Monoclinic Pb2HgO2I2 from first principles

Pb2HgO2I2 was built from Pb2CdO2I2 (C2/m; itself a constructed crystal) by replacing Cd by Hg.

Structure relaxed by r2SCAN+rVV10 in our DFT code. Also run on that structure: G0W0@r2SCAN (VASP). Relaxed separately: rVV10 (our DFT code).

Computing times, on virtual CPUs of a shared AMD EPYC server
Method | k-points | One run
r2SCAN+rVV10 (our DFT code) | 7×7×4 | 78 s on 1 CPU
r2SCAN+rVV10 (VASP) | 7×7×4 | not given
rVV10 (our DFT code) | 7×7×4 | 84 s on 1 CPU
r2SCAN (VASP) | 7×7×4 | not given
rMGGAC (VASP) | 7×7×4 | not given
B3LYP (VASP) | 4×4×2 | not given
HSE06 (our DFT code) | 4×4×2 | 62 s on 1 CPU
G0W0@r2SCAN (VASP) | 4×4×2 | not given
evGW0@r2SCAN (VASP) | 4×4×2 | not given
G0W0+BSE (VASP) | 7×7×4 | not given
One run is the wall time to compute the 7-atom cell from scratch, at fixed geometry with those k-points, plus any analysis of its bands, orbitals and charges, which differs between methods. The time of a method with +BSE in its name includes its semilocal bands and screening, but not the run whose gap it borrows.

The G0W0@r2SCAN k-mesh misses a band edge, which was reached by a step of 0.53 eV along the r2SCAN+rVV10 bands. Spin-orbit coupling is left out of the properties listed below, though the crystal holds Hg, I and Pb. The formation energy's elemental references include the I2 molecule.

The crystal is monoclinic (C2/m). Its primitive cell in extended XYZ format, in Å:
7
Lattice="6.0524 -2.0485 -0.1974 6.0524 2.0485 -0.1974 -4.4613 0 7.3739" pbc="T T T"
O 2.044 0 0.338
O 5.6 0 6.641
Hg 0 0 0
I 2.228 0 4.679
I 5.415 0 2.3
Pb -1.199 0 5.711
Pb 8.843 0 1.268

Hg has 4 I at 3.29 and 2 O at 2.07 Å; Pb has 3 I at 3.43 to 3.58 and 3 O at 2.34 to 2.45 Å.

At 0 K, r2SCAN+rVV10 finds no imaginary vibration at the zone centre.

Property | r2SCAN+rVV10 | G0W0@r2SCAN | rVV10
Band gap (eV) | 2.07 | 2.94 | 1.56
Formation energy (eV/atom) | −1.027 | n/a | −1.007
Volume per atom (Å³) | 25.61 | n/a | 26.61
Bulk modulus (GPa) | n/a | n/a | 36
Harmonic-mean electron mass (m_e) | 0.453 | n/a | 0.442
Shear modulus (GPa) | n/a | n/a | 14

In r2SCAN+rVV10 the gap is indirect. The self-consistent evGW0@r2SCAN in the program VASP gives a band gap of 2.94 eV. Excitons were added by the Bethe-Salpeter equation (G0W0+BSE, in VASP), on r2SCAN bands moved rigidly to the gap of G0W0@r2SCAN. The equation's k-mesh and limited bands can put its refractive index 5% off, or 10% near the absorption edge. Too narrow a borrowed gap puts the excitons too low by as much, and an index too high. In G0W0+BSE, the mean refractive index at 589 nm is 2.79.